Relaxed structures: Pnma Sb2S3(100) on F-43m SiGe(110)

1 cell of Sb2S3(100) on 2 of SiGe(110), with [010] along [1-10]; the film is strained by +1.9% and −1.4% in the plane and +0.1% along its normal. The learned potential PET-MAD placed the film on the substrate, for up to three pairs of terminations. DFT then relaxed up to 6 Å on each side of the interface, with the rest of the substrate held and the rest of the film rigid, and the same atoms of each slab alone.

The strained slab of Pnma Sb2S3(100) alone (24 S and 16 Sb atoms), relaxed in r2SCAN+rVV10:
40
Lattice="3.9106 0 0 0 11.061 0 0 0 35.84" pbc="T T F"
S 3.798 6.268 7.012
Sb 1.842 7.885 7.682
S 1.844 3.453 7.788
S 3.796 9.759 8.829
Sb 3.799 4.526 8.982
Sb 1.841 0.814 9.653
S 1.847 7.015 9.958
S 3.795 2.142 10.695
Sb 3.793 8.717 11.056
S 1.841 10.467 11.721
S 3.798 4.891 12.71
Sb 1.846 3.181 13.357
S 1.841 7.628 13.651
S 3.801 1.435 14.491
Sb 3.797 6.397 14.751
Sb 1.845 10.242 15.358
S 1.844 4.169 15.615
S 3.801 9.034 16.468
Sb 3.802 2.412 16.757
S 1.845 0.706 17.393
S 3.794 6.227 18.435
Sb 1.835 7.935 19.086
S 1.844 3.487 19.371
S 3.791 9.689 20.208
Sb 3.798 4.711 20.47
Sb 1.835 0.869 21.083
S 1.84 6.943 21.344
S 3.79 2.083 22.188
Sb 3.792 8.703 22.466
S 1.839 10.411 23.117
S 3.789 4.933 24.117
Sb 1.832 3.185 24.784
S 1.836 7.672 25.144
S 3.796 1.48 25.881
Sb 3.792 6.343 26.184
Sb 1.838 10.051 26.859
S 1.837 4.227 27.013
S 3.793 8.973 28.054
Sb 3.793 2.348 28.157
S 1.837 0.733 28.828
